Relaxed crystal structures

Rb2LuYO4 (P2/m), relaxed in r2SCAN:
{"group": "P2/m", "cell": {"a": 5.96, "b": 3.441, "c": 6.795, "beta": 107.01}, "sites": [["Y", "1a", 0, 0, 0], ["Lu", "1e", 0.5, 0.5, 0], ["Rb", "1f", 0, 0.5, 0.5], ["Rb", "1g", 0.5, 0, 0.5], ["O", "2m", 0.7206, 0, 0.1746], ["O", "2n", 0.2296, 0.5, 0.1749]]}

RbYO2 (P63/mmc), relaxed in r2SCAN:
{"group": "P6_3/mmc", "cell": {"a": 3.479, "c": 13.008}, "sites": [["Y", "2a", 0, 0, 0], ["Rb", "2d", "1/3", "2/3", 0.75], ["O", "4f", "1/3", "2/3", 0.088]]}

Rb2LuYO4 (Pmma), relaxed in r2SCAN:
{"group": "Pmma", "cell": {"a": 12.984, "b": 3.439, "c": 5.957}, "sites": [["Y", "2a", 0, 0, 0], ["Lu", "2d", 0, 0.5, 0.5], ["Rb", "2e", 0.25, 0, 0.6657], ["Rb", "2f", 0.25, 0.5, 0.168], ["O", "4i", 0.0874, 0, 0.3377], ["O", "4j", 0.0876, 0.5, 0.8288]]}

CsRbLuYO4 (Pmm2), relaxed in r2SCAN:
{"group": "Pmm2", "cell": {"a": 13.302, "b": 3.47, "c": 6.011}, "sites": [["Y", "2e", 0.243, 0, 0], ["Lu", "2f", 0.2431, 0.5, 0.5], ["Cs", "1c", 0.5, 0, 0.6662], ["Cs", "1d", 0.5, 0.5, 0.1673], ["Rb", "1a", 0, 0, 0.3345], ["Rb", "1b", 0, 0.5, 0.8319], ["O", "2e", 0.3274, 0, 0.338], ["O", "2f", 0.3273, 0.5, 0.8286], ["O", "2e", 0.1584, 0, 0.6625], ["O", "2f", 0.1584, 0.5, 0.1712]]}

RbKLuYO4 (Pmma), relaxed in r2SCAN:
{"group": "Pmma", "cell": {"a": 12.706, "b": 3.425, "c": 5.931}, "sites": [["Y", "2a", 0, 0, 0], ["Lu", "2d", 0, 0.5, 0.5], ["K", "2e", 0.25, 0, 0.6648], ["Rb", "2f", 0.25, 0.5, 0.1685], ["O", "4i", 0.0891, 0, 0.3386], ["O", "4j", 0.0907, 0.5, 0.8278]]}
